Relaxed structures from a DFT study of these cases:
- an O vacancy with added 2 H near the interface of amorphous Al2O3 on amorphous SiO2
- an O vacancy near the interface of amorphous Al2O3 on amorphous SiO2

They can include metastable forms and reference structures, such as a clean host or a free molecule. Learned potentials proposed many of the starting structures, and made any amorphous part.

A periodic cell (Al52H2O147Si35, charge +3, net moment 1 μB), relaxed in HSE06:
236
Lattice="11 0 0 0 11 0 0 0 24.3453" pbc="T T T"
Al 2.523 2.79 0.044
Al 5.49 1.033 0.063
O 3.973 8.959 0.199
O 0.956 2.001 0.259
Si 7.099 7.457 0.32
O 3.131 6.041 0.36
O 4.092 2.03 0.501
Si 8.835 5.182 0.459
Al 5.972 4.865 0.643
O 2.132 10.555 0.624
Al 0.465 0.381 0.879
Al 10.576 2.925 0.878
Al 9.932 7.712 1.095
O 7.616 4.392 1.24
O 6.069 6.627 1.326
O 8.16 8.302 1.272
O 9.749 1.466 1.379
Al 3.695 10.305 1.443
O 1.87 8.064 1.501
O 5.255 0.107 1.647
O 2.561 3.48 1.706
O 9.52 6.051 1.702
Al 2.575 6.492 1.914
O 5.391 4.019 2.05
Al 4.122 2.864 2.166
O 10.959 3.748 2.416
O 10.589 8.419 2.493
Al 8.579 1.238 2.648
O 0.537 10.857 2.622
Al 1.287 9.211 2.754
O 7.613 10.767 2.834
Al 7.797 9.045 2.895
Al 7.037 3.994 3.021
O 3.082 9.912 3.044
O 7.088 2.171 3.065
Al 1.593 3.767 3.145
Al 10.074 5.093 3.088
Al 5.577 6.718 3.074
Al 5.931 0.748 3.208
O 1.575 5.655 3.165
O 3.837 6.679 3.213
O 4.369 1.802 3.564
O 6.466 8.122 3.669
O 8.643 4.321 3.796
Al 0.293 0.844 4.034
O 1.473 2.124 4.048
O 6.22 5.352 4.004
O 9.6 1.407 4.104
O 3.017 3.983 4.231
Al 10.41 7.864 4.25
O 8.791 8.509 4.237
O 1.069 8.511 4.36
O 10.229 6.133 4.486
Al 2.935 5.745 4.561
Al 3.767 10.26 4.611
O 5.513 10.631 4.579
Al 3.099 2.299 4.915
Al 7.438 8.037 5.371
Al 9.077 5.08 5.504
O 0.285 10.822 5.538
O 2.967 0.53 5.555
Al 9.351 2.339 5.582
O 3.339 8.842 5.605
O 10.597 3.586 5.705
O 4.211 5.611 5.806
Al 6.048 5.744 5.78
O 7.826 6.327 5.819
Al 1.556 8.376 6.013
Al 6.47 10.801 6.102
O 8.238 3.562 6.22
O 1.833 6.624 6.153
O 7.907 9.721 6.182
O 5.87 7.528 6.295
O 10.463 8.374 6.345
O 6.559 1.453 6.365
Al 9.7 10.226 6.462
Al 1.646 0.157 6.636
O 3.213 2.953 6.615
O 9.49 1.065 6.793
Al 4.509 8.463 6.804
O 5.913 4.365 7.013
Al 6.918 2.915 7.102
Al 4.131 4.416 7.156
O 9.884 5.551 7.249
O 5.384 9.938 7.183
Al 10.745 3.991 7.381
O 1.721 9.564 7.477
Al 10.092 7.259 7.683
O 1.219 1.401 7.796
Al 1.823 6.002 7.8
O 1.375 4.308 7.898
Al 2.392 2.82 8.292
O 3.504 5.899 8.303
O 10.028 10.279 8.271
Al 10.481 1.122 8.358
H 8.956 5.206 8.477
O 9.985 2.889 8.583
O 3.878 8.431 8.558
O 0.61 7.041 8.662
O 8.674 7.808 8.705
O 4.093 3.468 8.8
O 7.023 2.771 8.93
Al 5.737 9.82 8.876
Al 2.337 9.271 9.118
O 7.314 10.566 9.122
O 8.455 5.085 9.329
Al 4.584 6.836 9.336
Al 8.773 9.562 9.273
O 5.015 0.306 9.548
Al 5.637 3.837 9.494
O 5.941 5.632 9.487
Al 7.505 6.625 9.555
O 6.061 8.163 9.666
Al 8.804 3.318 9.85
O 1.812 2.707 10.026
Al 6.667 1.043 10.116
O 2.445 10.756 10.076
O 10.874 0.856 10.26
Al 0.653 6.716 10.526
O 2.009 8.046 10.518
O 8.412 1.601 10.607
Al 1.578 1.184 10.904
O 9.099 10.018 10.92
O 5.688 2.845 11.017
Al 4.129 10.952 11.029
O 10.087 3.936 11.117
O 10.21 7.443 11.143
Si 9.55 0.512 11.189
H 3.515 3.416 11.196
Al 1.104 3.907 11.244
O 4.334 6.91 11.159
O 7.593 7.088 11.282
Al 5.914 7.905 11.502
O 4.152 9.27 11.559
O 6.002 0.243 11.713
Si 3.185 7.992 11.682
O 3.047 3.975 11.83
O 7.716 4.013 11.95
O 3.108 0.972 12.082
O 1.082 5.623 12.104
Si 9.009 7.259 12.185
O 0.874 2.375 12.345
Si 6.347 3.285 12.453
Si 9.239 4.333 12.482
O 9.863 0.82 12.727
O 9.231 5.846 12.947
O 2.486 7.605 13.058
O 6.101 8.357 13.107
O 5.282 4.266 13.188
Si 6.253 0.483 13.325
O 8.728 8.387 13.28
O 6.735 2.041 13.389
Si 10.675 2.033 13.442
Si 3.686 4.026 13.381
Si 1.707 6.236 13.524
O 9.759 3.355 13.63
Si 3.362 1.048 13.732
O 4.788 0.361 13.998
Si 7.336 8.838 14.014
O 7.287 10.48 14.018
O 3.415 2.622 14.109
O 2.848 5.205 14.055
O 2.22 0.216 14.462
O 0.56 6.525 14.572
O 0.128 1.609 14.897
O 7.245 8.153 15.437
Si 1.14 0.582 15.638
Si 10.987 6.528 16.113
O 0.386 10.293 16.165
O 9.762 5.487 16.297
O 10.423 7.99 16.474
O 1.917 1.314 16.802
O 1.234 6.121 17.02
Si 6.93 7.966 17.014
O 5.462 7.334 17.227
Si 10.773 9.326 17.313
O 8.211 1.216 17.613
O 7.856 6.776 17.582
O 7.088 9.485 17.6
O 1.666 3.659 17.744
Si 8.866 5.525 17.671
O 8.202 4.036 17.833
O 3.194 8.185 17.904
O 9.524 10.015 18.034
Si 1.939 5.195 18.134
O 3.512 5.582 18.07
Si 1.904 2.14 18.18
Si 4.264 7.018 18.245
Si 8.064 10.663 18.202
O 0.779 8.972 18.503
Si 8.061 2.578 18.554
O 3.341 1.976 18.892
O 9.848 5.966 18.872
Si 2.296 8.94 19.004
O 0.809 1.501 19.215
O 6.591 2.362 19.223
O 2.819 10.436 19.166
O 1.264 5.404 19.594
O 7.496 10.928 19.706
O 9.155 2.542 19.768
O 4.731 7.091 19.809
Si 3.434 0.715 19.909
O 4.958 0.415 20.206
Si 6.42 1.059 20.187
Si 10.789 5.769 20.169
O 2.438 8.111 20.38
Si 0.873 1.246 20.839
O 9.984 4.709 21.064
Si 3.755 7.462 21.057
O 2.46 1.05 21.188
Si 9.731 3.148 21.163
O 10.981 6.971 21.19
O 0.048 0.007 21.453
O 0.184 2.528 21.52
O 6.631 1.526 21.695
O 4.458 8.63 21.936
O 3.429 6.231 22.03
O 9.763 8.93 22.194
O 8.706 2.869 22.379
Si 10.929 7.842 22.519
Si 10.049 10.45 22.613
O 8.684 0.283 22.724
Si 7.788 1.613 22.792
O 1.393 8.445 22.853
O 2.681 3.954 23.17
Si 3.575 5.278 23.331
Si 5.026 9.236 23.279
O 5.183 10.802 23.267
O 5.149 4.889 23.529
O 6.39 8.445 23.678
O 7.92 6.249 23.949
O 10.466 7.164 23.928
O 10.66 10.344 24.116
O 7.029 1.78 24.215
O 9.905 4.179 24.261
Al 2.16 8.87 24.281

A periodic cell (Al52H2O147Si35, charge +2), relaxed in HSE06:
236
Lattice="11 0 0 0 11 0 0 0 24.3453" pbc="T T T"
Al 5.354 0.985 0.12
Al 2.389 8.261 0.083
Al 2.49 2.887 0.213
O 2.903 6.268 0.281
Si 7.099 7.366 0.29
O 1.055 1.909 0.415
O 4.182 8.644 0.364
Si 8.895 5.102 0.478
O 4.07 2.136 0.564
Al 6.011 4.777 0.632
O 2.336 10.187 0.604
Al 0.868 0.156 0.719
Al 10.524 2.764 0.86
O 9.441 1.495 1.167
O 6.041 6.503 1.235
O 7.658 4.311 1.258
Al 9.835 7.691 1.26
O 8.075 8.232 1.303
Al 3.816 9.986 1.558
O 5.134 0.149 1.732
O 9.551 5.962 1.73
O 1.869 7.878 1.75
O 2.611 3.662 1.874
Al 2.414 6.209 2.021
O 5.432 4.069 2.137
Al 4.159 2.913 2.22
O 10.916 3.511 2.424
Al 8.485 1.204 2.52
O 0.624 10.802 2.481
O 10.514 8.49 2.608
Al 1.267 9.131 2.845
O 7.483 10.783 2.789
Al 7.411 9.04 2.859
Al 7.104 4.042 3.048
Al 5.441 6.734 2.956
O 5.813 8.41 3.047
O 7.08 2.207 3.127
Al 10.383 5.095 3.057
O 1.223 5.477 3.101
O 3.078 9.817 3.146
Al 5.923 0.793 3.245
O 3.716 6.35 3.299
Al 1.478 3.637 3.354
O 4.404 1.91 3.647
Al 0.303 0.789 3.872
O 9.618 1.354 3.902
O 8.738 4.167 3.915
O 1.615 1.929 3.975
O 6.387 5.578 3.979
O 8.402 8.417 4.146
O 10.103 6.287 4.298
Al 10.197 8.023 4.357
O 2.835 3.965 4.549
O 0.977 8.553 4.521
Al 3.869 10.21 4.64
O 5.535 10.818 4.713
Al 3.074 5.665 4.88
Al 3.148 2.186 4.969
Al 9.457 2.697 5.038
O 10.967 3.641 5.151
Al 9.232 5.323 5.444
O 0.177 10.858 5.423
O 2.952 0.412 5.582
O 3.581 8.752 5.6
Al 6.276 5.916 5.777
Al 7.947 8.235 5.86
Al 1.895 8.314 5.949
O 4.407 5.625 6.056
O 8.026 6.393 6.103
O 2.026 6.587 6.138
O 7.979 10.092 6.122
Al 6.477 0.027 6.238
O 6.127 7.705 6.196
O 9.828 8.245 6.221
Al 9.598 10.772 6.339
O 8.809 3.813 6.357
Al 1.533 0.057 6.55
O 9.614 1.551 6.547
O 6.737 1.645 6.642
O 3.574 2.719 6.74
O 6.276 4.344 6.724
O 10.533 5.633 6.838
Al 10.84 3.895 6.906
Al 4.741 8.512 6.877
Al 4.574 4.151 7.07
Al 7.427 3.098 7.153
O 5.562 9.99 7.297
O 1.64 9.459 7.353
O 1.517 4.18 7.511
O 1.207 1.414 7.608
Al 1.438 5.919 7.696
Al 9.821 7.046 7.691
Al 2.338 2.735 8.082
O 9.977 10.7 8.085
Al 10.5 1.424 8.294
O 10.243 3.198 8.46
O 8.708 8.244 8.53
O 3.884 8.546 8.462
O 0.403 7.061 8.637
H 3.372 6.993 8.722
O 8.757 5.827 8.811
O 2.991 6.077 8.805
O 7.527 3.397 8.933
O 4.504 3.958 8.869
Al 2.349 9.279 9.041
Al 5.748 9.672 9.032
Al 8.922 9.84 9.194
O 7.31 10.493 9.334
Al 9.102 4.187 9.369
Al 7.761 7.121 9.482
O 5.042 0.202 9.651
O 6.193 8.005 9.663
O 2.003 2.731 9.818
Al 6.048 3.796 9.785
H 0.952 5.082 9.83
O 2.378 10.824 9.897
O 10.85 1.138 10.134
Al 3.976 5.308 10.166
O 5.781 5.403 10.426
O 1.9 8.092 10.426
Al 6.657 0.753 10.499
Al 0.589 6.788 10.457
Al 1.581 1.266 10.736
O 9.544 10.012 10.783
O 8.287 1.342 10.898
O 5.944 2.534 11.024
O 9.777 4.264 10.966
Al 4.003 10.901 11.014
Al 1.364 4.027 11.08
Si 9.653 0.548 11.168
O 4.037 6.806 11.231
O 7.753 6.886 11.21
O 10.219 7.478 11.199
Al 5.89 7.101 11.311
O 3.191 4.245 11.485
O 3.891 9.309 11.592
Si 3.025 8.018 11.66
O 5.77 0.071 11.909
O 2.968 0.953 11.998
O 1.079 5.681 11.993
O 0.91 2.607 12.127
Si 9.021 7.239 12.214
O 7.559 4.084 12.291
Si 9.121 4.417 12.444
Si 6.373 3.069 12.562
O 10.218 0.792 12.657
O 5.989 7.896 12.852
O 2.253 7.714 13.034
O 5.186 4.001 13.141
Si 3.585 4.061 13.115
O 9.258 5.884 13.061
O 8.549 8.396 13.215
Si 10.797 2.159 13.303
Si 1.647 6.264 13.449
Si 6.031 0.35 13.486
O 6.739 1.825 13.511
O 9.783 3.377 13.45
Si 3.157 1.112 13.642
O 3.061 2.714 13.834
O 2.872 5.281 13.872
Si 7.051 8.543 13.87
O 4.566 0.532 14.128
O 6.854 10.155 14.125
O 2.048 0.23 14.373
O 0.549 6.389 14.584
O 0.191 1.841 14.816
O 6.997 7.826 15.296
Si 1.025 0.668 15.566
Si 10.962 6.519 16.102
O 0.177 10.436 16.103
O 10.405 8.016 16.348
O 9.763 5.467 16.372
O 1.86 1.308 16.756
Si 6.837 7.865 16.901
O 1.177 6.206 17.096
Si 10.686 9.354 17.213
O 5.39 7.262 17.274
O 7.039 9.431 17.36
O 7.802 6.743 17.541
O 8.143 1.181 17.576
O 1.647 3.7 17.657
Si 8.833 5.522 17.715
O 8.198 4.013 17.902
O 3.167 8.231 17.924
O 9.422 9.946 17.997
Si 1.859 2.18 18.102
Si 7.958 10.595 18.082
Si 1.846 5.211 18.168
O 3.414 5.613 18.194
Si 4.193 7.036 18.298
O 0.723 9.003 18.384
Si 8.005 2.523 18.553
O 3.286 1.986 18.832
O 9.752 6.051 18.943
Si 2.203 8.964 18.979
O 0.739 1.62 19.151
O 6.525 2.3 19.205
O 2.682 10.469 19.178
O 1.12 5.304 19.619
O 7.318 10.799 19.567
O 9.056 2.418 19.803
Si 3.336 0.749 19.88
O 4.657 7.157 19.861
Si 6.338 0.972 20.136
O 4.843 0.406 20.199
Si 10.672 5.728 20.236
O 2.321 8.127 20.368
Si 0.783 1.315 20.761
O 9.763 4.659 21.023
O 2.364 1.133 21.142
Si 3.631 7.479 21.076
O 10.926 0.046 21.249
Si 9.6 3.093 21.181
O 10.967 6.797 21.38
O 0.091 2.551 21.526
O 6.604 1.361 21.654
O 3.349 6.178 21.99
O 4.314 8.579 22.049
O 9.892 8.915 22.158
O 8.603 2.788 22.415
Si 10.071 10.467 22.512
Si 10.966 7.796 22.633
O 8.637 0.178 22.708
Si 7.715 1.493 22.797
O 1.476 8.24 22.995
O 2.491 4.032 23.316
Si 3.439 5.318 23.348
Si 5.043 9.103 23.352
O 5.092 10.676 23.406
O 6.459 8.326 23.555
O 4.968 4.861 23.655
O 10.812 10.509 23.928
O 7.945 6.139 23.959
O 10.404 7.264 24.067
O 6.882 1.714 24.173
O 9.984 4.127 24.261

A periodic cell (Al52H2O147Si35, charge +2), relaxed in HSE06:
236
Lattice="11 0 0 0 11 0 0 0 24.3453" pbc="T T T"
Al 5.384 1.007 0.123
Al 2.401 8.328 0.053
Al 2.529 2.91 0.161
O 2.917 6.318 0.241
Si 7.117 7.404 0.263
O 1.081 1.955 0.398
Si 8.921 5.152 0.434
O 4.193 8.692 0.37
O 4.105 2.165 0.534
Al 6.043 4.816 0.607
O 2.345 10.246 0.585
Al 0.867 0.206 0.711
Al 10.547 2.811 0.849
O 9.49 1.531 1.196
O 7.687 4.344 1.195
O 6.08 6.537 1.227
Al 9.842 7.759 1.208
O 8.084 8.296 1.261
Al 3.819 10.039 1.548
O 5.147 0.188 1.738
O 9.573 6.037 1.672
O 1.873 7.933 1.715
O 2.677 3.721 1.803
Al 2.433 6.271 1.973
O 5.478 4.113 2.117
Al 4.211 2.95 2.183
O 10.953 3.566 2.407
Al 8.515 1.248 2.543
O 0.616 10.841 2.467
O 10.513 8.523 2.578
Al 7.418 9.077 2.828
Al 1.263 9.179 2.817
O 7.505 10.821 2.791
Al 7.167 4.087 3.01
Al 10.361 5.154 3.005
Al 5.469 6.757 2.953
O 5.829 8.436 3.038
O 7.11 2.254 3.125
O 1.254 5.521 3.058
O 3.071 9.867 3.129
Al 5.947 0.841 3.246
Al 1.546 3.673 3.22
O 3.732 6.394 3.254
O 4.429 1.973 3.635
O 8.79 4.369 3.748
Al 0.324 0.842 3.862
O 9.619 1.351 3.941
O 1.658 1.967 3.868
O 6.383 5.591 4.009
O 8.393 8.372 4.095
O 10.187 6.28 4.346
Al 10.2 8.015 4.304
O 2.801 4.012 4.511
O 0.966 8.59 4.482
Al 3.872 10.265 4.615
O 5.544 10.843 4.691
Al 3.046 5.712 4.804
Al 3.137 2.243 4.939
Al 9.483 2.386 5.346
O 10.958 3.312 5.399
Al 9.187 5.207 5.356
O 0.212 10.905 5.43
O 3.577 8.779 5.546
O 2.965 0.474 5.557
Al 6.257 5.903 5.797
Al 7.904 8.227 5.797
Al 1.887 8.37 5.902
O 4.356 5.653 6.013
O 8.541 3.664 6.136
O 8.085 6.392 6.137
O 1.994 6.63 6.089
O 7.943 10.04 6.119
Al 6.474 0.023 6.234
O 6.124 7.679 6.161
O 9.825 8.37 6.173
Al 9.67 10.439 6.402
Al 1.559 0.145 6.543
O 9.476 1.262 6.715
O 6.56 1.646 6.682
O 3.485 2.78 6.727
O 10.427 5.504 6.769
Al 4.734 8.508 6.807
O 6.18 4.44 6.894
Al 10.955 3.872 7.022
Al 4.455 4.217 7.09
Al 7.276 3.091 7.16
O 1.688 9.518 7.306
O 5.544 9.97 7.256
Al 9.683 6.91 7.569
O 1.212 1.441 7.677
O 1.542 4.256 7.693
Al 1.528 5.993 7.674
O 10.085 10.478 8.147
Al 2.376 2.77 8.218
Al 10.462 1.285 8.323
O 10.155 3.099 8.409
O 3.916 8.559 8.427
O 0.321 7.035 8.486
O 8.653 8.126 8.482
O 3.052 6.132 8.734
H 3.449 7.05 8.699
O 8.73 5.712 8.826
O 7.449 3.334 8.944
O 4.314 3.864 8.897
Al 2.397 9.373 8.968
Al 5.72 9.579 8.982
Al 8.884 9.72 9.173
O 7.283 10.415 9.272
Al 9.053 4.065 9.395
Al 7.724 7.013 9.468
O 6.176 7.927 9.646
O 4.992 0.029 9.695
Al 5.937 3.724 9.767
O 1.858 2.753 9.931
O 2.384 10.842 9.92
O 10.79 1.008 10.162
Al 3.867 5.291 10.191
H 1.174 5.444 10.294
Al 0.521 6.994 10.251
O 1.874 8.178 10.265
O 5.681 5.342 10.393
Al 6.612 0.639 10.481
Al 1.535 1.212 10.801
O 9.459 9.856 10.783
O 8.24 1.214 10.879
O 9.912 4.129 10.934
O 5.872 2.43 10.978
Al 3.984 10.807 11.111
Si 9.588 0.394 11.18
O 7.726 6.798 11.198
O 3.992 6.854 11.155
Al 1.246 3.888 11.326
Al 5.853 7.049 11.291
O 10.226 7.326 11.257
O 3.137 4.28 11.551
Si 2.88 7.96 11.611
O 3.625 9.304 11.861
O 5.741 10.97 11.924
O 3.021 0.98 12.013
O 7.606 3.961 12.052
O 0.844 2.305 12.198
Si 8.984 7.107 12.234
Si 9.168 4.278 12.396
Si 6.394 3.009 12.475
O 10.087 0.577 12.7
O 0.826 4.91 12.675
O 1.873 7.334 12.673
O 5.969 7.866 12.82
O 5.245 3.977 13.081
O 9.187 5.735 13.058
Si 3.637 4.107 13.158
O 8.532 8.277 13.225
Si 10.682 1.942 13.34
O 6.769 1.78 13.441
O 9.642 3.15 13.406
Si 6.034 0.317 13.486
Si 1.57 5.993 13.579
Si 3.177 1.156 13.654
O 3.082 2.76 13.857
Si 7.031 8.495 13.857
O 3.051 5.375 13.959
O 4.59 0.57 14.15
O 6.861 10.112 14.108
O 2.065 0.278 14.39
O 0.649 6.458 14.779
O 0.054 1.695 14.869
O 6.959 7.804 15.295
Si 1.034 0.637 15.601
Si 10.961 6.545 16.234
O 0.283 10.358 16.164
O 9.779 5.457 16.435
O 10.329 8.015 16.46
O 1.845 1.361 16.758
Si 6.832 7.872 16.903
O 1.138 6.284 17.285
O 5.377 7.293 17.277
Si 10.681 9.356 17.287
O 7.066 9.439 17.352
O 8.112 1.209 17.597
O 7.786 6.747 17.554
O 1.705 3.753 17.659
Si 8.816 5.529 17.752
O 8.162 4.031 17.933
O 3.171 8.297 17.94
O 9.434 10.024 18.033
Si 1.875 2.228 18.104
Si 7.947 10.62 18.096
Si 1.85 5.236 18.265
O 3.407 5.676 18.296
Si 4.194 7.099 18.322
O 0.694 8.995 18.473
Si 7.98 2.543 18.582
O 3.301 1.997 18.827
O 9.731 6.057 18.984
Si 2.192 8.989 19.011
O 0.746 1.698 19.159
O 6.504 2.316 19.241
O 2.638 10.501 19.233
O 7.291 10.809 19.576
O 1.091 5.222 19.701
O 9.039 2.449 19.829
Si 3.326 0.782 19.9
O 4.704 7.254 19.867
O 4.826 0.418 20.232
Si 6.321 0.982 20.161
Si 10.651 5.726 20.274
O 2.33 8.122 20.375
Si 0.788 1.392 20.766
O 9.704 4.703 21.08
Si 3.659 7.519 21.077
O 10.938 0.116 21.248
O 2.366 1.214 21.157
Si 9.581 3.13 21.206
O 10.983 6.821 21.378
O 0.084 2.618 21.536
O 6.602 1.371 21.679
O 3.393 6.2 21.961
O 4.294 8.63 22.064
O 9.926 8.963 22.107
O 8.601 2.804 22.447
Si 10.09 10.508 22.496
Si 10.994 7.849 22.6
O 8.645 0.191 22.705
Si 7.723 1.501 22.812
O 1.5 8.299 22.962
O 2.519 4.065 23.276
Si 3.463 5.354 23.324
Si 5.05 9.141 23.353
O 5.11 10.71 23.405
O 6.459 8.351 23.528
O 4.988 4.897 23.642
O 7.97 6.193 23.919
O 10.821 10.539 23.92
O 10.427 7.329 24.029
O 6.919 1.716 24.202
O 10.023 4.174 24.242

A periodic cell (Al52H2O147Si35, charge +1, net moment 1 μB), relaxed in HSE06:
236
Lattice="11 0 0 0 11 0 0 0 24.3453" pbc="T T T"
Al 5.472 0.951 0.112
Al 2.516 8.359 0.061
Al 2.645 2.903 0.178
O 3.032 6.274 0.23
Si 7.29 7.373 0.215
O 4.322 8.635 0.292
Si 9.078 5.124 0.438
O 1.216 1.94 0.471
O 4.188 2.106 0.523
Al 6.167 4.758 0.554
O 2.533 10.209 0.672
Al 1.064 0.185 0.796
Al 10.704 2.814 0.934
O 6.241 6.487 1.143
O 7.825 4.316 1.155
Al 10.011 7.708 1.238
O 8.265 8.273 1.203
O 9.598 1.582 1.274
Al 4.046 9.873 1.64
O 5.279 0.135 1.714
O 9.701 5.997 1.709
O 2.023 7.914 1.715
O 2.804 3.701 1.826
O 5.609 4.008 2.027
Al 2.608 6.266 1.97
Al 4.327 2.886 2.178
O 0.146 3.646 2.453
Al 8.638 1.246 2.618
O 10.699 8.466 2.602
O 0.794 10.829 2.552
O 5.932 8.494 2.758
Al 7.574 9.059 2.768
O 7.65 10.799 2.807
Al 5.615 6.795 2.857
Al 1.435 9.14 2.877
Al 7.268 4.038 2.97
Al 10.364 5.097 3.096
Al 6.038 0.777 3.235
O 7.197 2.209 3.156
O 1.553 5.566 3.241
O 3.912 6.434 3.2
O 3.235 9.748 3.2
Al 1.731 3.71 3.291
O 4.51 1.9 3.62
O 8.867 4.304 3.774
O 6.508 5.558 3.812
Al 0.445 0.792 3.974
O 9.759 1.361 3.998
O 1.701 2.027 4.019
O 8.544 8.29 4.001
Al 10.362 7.958 4.341
O 10.311 6.203 4.436
O 3.061 4.022 4.545
O 1.109 8.581 4.538
O 5.609 10.718 4.613
Al 2.985 5.796 4.705
Al 3.96 10.095 4.752
Al 3.258 2.175 4.965
Al 9.524 2.343 5.441
O 10.852 3.491 5.53
Al 9.346 5.061 5.487
O 0.32 10.858 5.522
O 3.054 0.38 5.601
Al 6.411 5.827 5.569
O 6.295 7.657 5.603
Al 8.063 8.109 5.707
O 3.66 8.584 5.652
O 4.381 5.949 6.031
O 1.858 6.543 6.024
Al 1.966 8.299 6.015
O 8.129 6.259 6.095
O 9.911 8.393 6.14
O 7.979 9.912 6.106
O 8.448 3.527 6.166
Al 6.484 10.795 6.155
O 6.045 4.243 6.389
Al 9.716 10.304 6.46
Al 1.655 0.13 6.655
O 9.541 1.15 6.716
O 6.514 1.38 6.739
O 3.498 2.75 6.679
Al 4.982 7.93 6.682
Al 4.38 4.304 6.876
Al 7.054 2.957 7.033
O 10.411 5.496 6.985
O 5.39 9.723 7.08
Al 0.033 3.873 7.221
O 1.778 9.482 7.421
O 1.218 1.482 7.707
Al 1.506 6.127 7.734
O 1.646 4.35 7.756
Al 9.62 6.761 7.943
Al 10.433 1.223 8.323
Al 2.583 2.891 8.271
O 2.872 7.138 8.345
O 5.682 7.203 8.332
O 9.906 10.392 8.253
O 10.049 3.045 8.456
O 8.399 8.011 8.501
O 4.25 3.994 8.66
Al 5.33 10.208 8.722
O 7.08 3.329 8.803
O 8.531 5.591 8.846
O 0.254 6.942 8.779
Al 2.257 9.172 9.159
Al 8.602 9.639 9.224
Al 8.732 3.887 9.332
Al 7.25 6.739 9.26
O 6.957 10.368 9.309
Al 4.254 7.285 9.366
O 4.089 9.106 9.373
O 4.794 0.653 9.573
Al 5.635 3.88 9.768
O 2.002 2.703 9.928
H 1.736 5.394 9.932
H 0.473 4.73 9.994
O 2.192 10.755 9.984
O 10.724 1.028 10.159
O 6.06 5.516 10.316
Al 6.448 0.892 10.417
O 8.121 1.42 10.537
Al 0.56 6.758 10.591
O 1.894 8.038 10.645
Al 1.442 1.246 10.776
O 9.126 10.033 10.839
O 9.177 4.029 10.972
O 7.458 7.398 10.966
Al 3.826 10.844 10.972
Si 9.393 0.583 11.08
O 5.777 2.708 11.135
O 10.134 7.562 11.106
Al 1.52 3.967 11.213
O 4.26 7.101 11.154
Al 5.956 6.659 11.721
O 5.624 0.017 11.762
O 3.109 4.07 11.895
Si 3.044 8.059 11.87
O 2.837 0.969 12.01
Si 8.831 7.432 11.985
O 0.727 2.553 12.119
O 0.931 5.619 12.089
O 3.604 9.491 12.071
Si 8.813 4.439 12.461
O 9.757 0.98 12.6
Si 6.129 3.038 12.742
O 8.905 6.008 12.741
O 7.249 4.167 12.754
O 8.462 8.47 13.15
O 2.427 7.412 13.182
O 6.035 7.408 13.247
Si 10.559 2.23 13.255
Si 5.84 0.208 13.374
O 6.605 1.653 13.434
O 9.72 3.583 13.476
Si 3.352 3.847 13.458
O 4.964 3.777 13.579
Si 1.53 6.113 13.565
Si 2.967 0.946 13.654
Si 7.063 8.422 13.986
O 6.585 9.977 14.039
O 4.411 0.398 14.073
O 2.801 2.479 14.117
O 2.538 5.029 14.219
O 1.836 0.057 14.369
O 0.355 6.491 14.579
O 10.976 1.772 14.734
Si 0.844 0.655 15.518
O 7.303 7.915 15.477
Si 10.878 6.568 16.133
O 10.979 10.489 16.175
O 9.66 5.544 16.426
O 10.355 8.05 16.488
O 1.71 1.326 16.682
Si 6.887 7.919 17.03
O 1.135 6.195 17.056
O 5.395 7.32 17.187
Si 10.644 9.4 17.322
O 7.016 9.483 17.523
O 8.177 1.209 17.696
O 1.606 3.703 17.65
Si 8.817 5.574 17.82
O 7.756 6.786 17.784
O 3.142 8.209 17.868
Si 1.816 2.166 18.039
O 8.209 4.056 17.989
Si 1.853 5.22 18.114
O 3.428 5.608 18.076
Si 4.2 7.034 18.21
O 9.408 9.939 18.191
Si 7.965 10.634 18.226
O 0.767 9.105 18.428
Si 8.046 2.572 18.643
O 3.274 1.973 18.717
O 9.81 6.069 19.001
Si 2.265 8.991 18.962
O 0.739 1.602 19.137
O 2.839 10.464 19.136
O 6.571 2.379 19.304
O 1.202 5.356 19.602
O 7.336 10.866 19.705
Si 3.38 0.797 19.828
O 4.695 7.138 19.764
O 9.111 2.495 19.88
Si 6.378 1.064 20.246
O 4.871 0.557 20.276
Si 10.775 5.779 20.265
O 2.416 8.165 20.352
Si 0.823 1.331 20.75
Si 3.734 7.494 21.027
O 2.408 1.168 21.086
O 9.904 4.72 21.11
Si 9.689 3.157 21.249
O 0.003 0.058 21.282
O 0.088 6.894 21.359
O 0.168 2.568 21.542
O 6.693 1.445 21.753
O 3.454 6.198 21.945
O 4.482 8.58 21.968
O 9.991 8.961 22.275
O 8.695 2.866 22.49
Si 0.123 7.855 22.643
Si 10.196 10.52 22.594
O 8.771 0.254 22.783
Si 7.828 1.552 22.878
O 1.631 8.349 22.953
O 2.641 4.033 23.267
Si 3.574 5.335 23.304
Si 5.197 9.09 23.292
O 5.281 10.661 23.354
O 6.612 8.307 23.478
O 5.11 4.883 23.583
O 8.185 6.18 23.885
O 10.985 10.585 23.984
O 10.657 7.26 24.078
O 6.995 1.732 24.25
O 10.203 4.152 24.277
